Crystal record: Na3CuI4 (P-43m)

This crystal was built from Na3CuBr4 (P-43m; itself a randomly generated crystal) by replacing Br by I.

How was it computed?
Structure relaxed by PBE in a DFT program. Also run on that structure: the hybrid HSEsol. Relaxed separately: the machine-learned potential MACE-MPA-0.

Spin-orbit coupling is left out of the properties listed below, though the crystal holds I. The formation energy's elemental references include the I2 molecule.

Where are the atoms?
The crystal is cubic (P-43m). Its primitive cell in JSON:
{"lattice_angstrom": [[6.8722, 0.0, 0.0], [0.0, 6.8722, 0.0], [0.0, 0.0, 6.8722]], "species": ["Na", "Na", "Na", "Cu", "I", "I", "I", "I"], "fractional": [[0.5, 0.0, 0.0], [0.0, 0.5, 0.0], [0.0, 0.0, 0.5], [0.5, 0.5, 0.5], [0.276, 0.724, 0.276], [0.724, 0.276, 0.276], [0.724, 0.724, 0.724], [0.276, 0.276, 0.724]]}

What does the calculation predict?
Property | Method and value
Band gap (eV) | PBE gives 2.14, HSEsol gives 3.54
Formation energy (eV/atom) | PBE gives −1.035, MACE-MPA-0 gives −1.063
Volume per atom (Å³) | PBE gives 40.57, MACE-MPA-0 gives 41.00
Mean static permittivity | PBE gives 5.0
Bulk modulus (GPa) | PBE gives 14, MACE-MPA-0 gives 16
Harmonic-mean electron mass (m_e) | PBE gives 0.309

In PBE the gap is direct; the valence edge is mainly Cu d.

What is known of its stability?
At 0 K, PBE finds no imaginary vibration at the zone centre.

Computing times, on virtual CPUs of a shared Intel Xeon (Granite Rapids) server
Method | k-points | One run
PBE | 4×4×4 | 49 s on 1 CPU
r2SCAN | 4×4×4 | 38 s on 1 CPU
HSEsol | 2×2×2 | 2.1 min on 1 CPU
MACE-MPA-0 | n/a | under 1 s on 1 CPU
One run is the wall time to compute the 8-atom cell from scratch, at fixed geometry with those k-points, plus any analysis of its bands, orbitals and charges, which differs between methods.